Relaxed crystal structures

Cs2SnP2 (Ibam), relaxed in HSE06:
{"group": "Ibam", "cell": {"a": 7.702, "b": 14.446, "c": 6.783}, "sites": [["Cs", "8j", 0.1598, 0.3523, 0], ["Sn", "4a", 0, 0, 0.25], ["P", "8j", 0.1698, 0.0948, 0]]}

Cs2Mg3SnP4 (Cm), relaxed in HSE06:
{"group": "Cm", "cell": {"a": 18.937, "b": 4.294, "c": 7.496, "beta": 113.45}, "sites": [["Cs", "2a", 0, 0, 0], ["Cs", "2a", 0.4969, 0, 0.5037], ["Mg", "2a", 0.1818, 0, 0.8386], ["Mg", "2a", 0.2919, 0, 0.6152], ["Mg", "2a", 0.68, 0, 0.361], ["Sn", "2a", 0.7987, 0, 0.15], ["P", "2a", 0.1437, 0, 0.4784], ["P", "2a", 0.3417, 0, 0.0134], ["P", "2a", 0.6537, 0, 0.9907], ["P", "2a", 0.8418, 0, 0.513]]}

Cs2Mg3SnP4 (P-3m1), relaxed in HSE06:
{"group": "P-3m1", "cell": {"a": 8.62, "c": 8.66}, "sites": [["Cs", "1a", 0, 0, 0], ["Cs", "3e", 0.5, 0, 0], ["Sn", "2d", "1/3", "2/3", 0.3829], ["P", "2d", "1/3", "2/3", 0.6803], ["Mg", "6i", 0.1675, 0.8325, 0.6132], ["P", "6i", 0.168, 0.832, 0.3042]]}

Rb2SnP2 (Ibam), relaxed in HSE06:
{"group": "Ibam", "cell": {"a": 7.398, "b": 13.714, "c": 6.767}, "sites": [["Rb", "8j", 0.1548, 0.3528, 0], ["Sn", "4a", 0, 0, 0.25], ["P", "8j", 0.1776, 0.0992, 0]]}

Cd2Sn2SbP3 (C2), relaxed in HSE06:
{"group": "C2", "cell": {"a": 13.303, "b": 6.058, "c": 6.122, "beta": 116.64}, "sites": [["Cd", "4c", 0.1348, 0, 0.8633], ["Sn", "4c", 0.1291, 0.5326, 0.3917], ["Sb", "2a", 0, 0.2636, 0], ["P", "2b", 0, 0.7644, 0.5], ["P", "4c", 0.2505, 0.2732, 0.7376]]}

K2Cd3SnP4 (Cm), relaxed in HSE06:
{"group": "Cm", "cell": {"a": 17.884, "b": 4.307, "c": 7.506, "beta": 114.84}, "sites": [["K", "2a", 0, 0, 0], ["K", "2a", 0.4975, 0, 0.506], ["Cd", "2a", 0.1702, 0, 0.8272], ["Cd", "2a", 0.2989, 0, 0.622], ["Cd", "2a", 0.6679, 0, 0.3516], ["Sn", "2a", 0.8089, 0, 0.1611], ["P", "2a", 0.1292, 0, 0.4645], ["P", "2a", 0.3566, 0, 0.0319], ["P", "2a", 0.6522, 0, 0.9923], ["P", "2a", 0.8603, 0, 0.5303]]}

MgCdSn2P4 (I-4), relaxed in HSE06:
{"group": "I-4", "cell": {"a": 5.917, "c": 11.515}, "sites": [["Mg", "2a", 0, 0, 0], ["Cd", "2c", 0, 0.5, 0.25], ["Sn", "2b", 0, 0, 0.5], ["Sn", "2d", 0, 0.5, 0.75], ["P", "8g", 0.2429, 0.253, 0.6235]]}
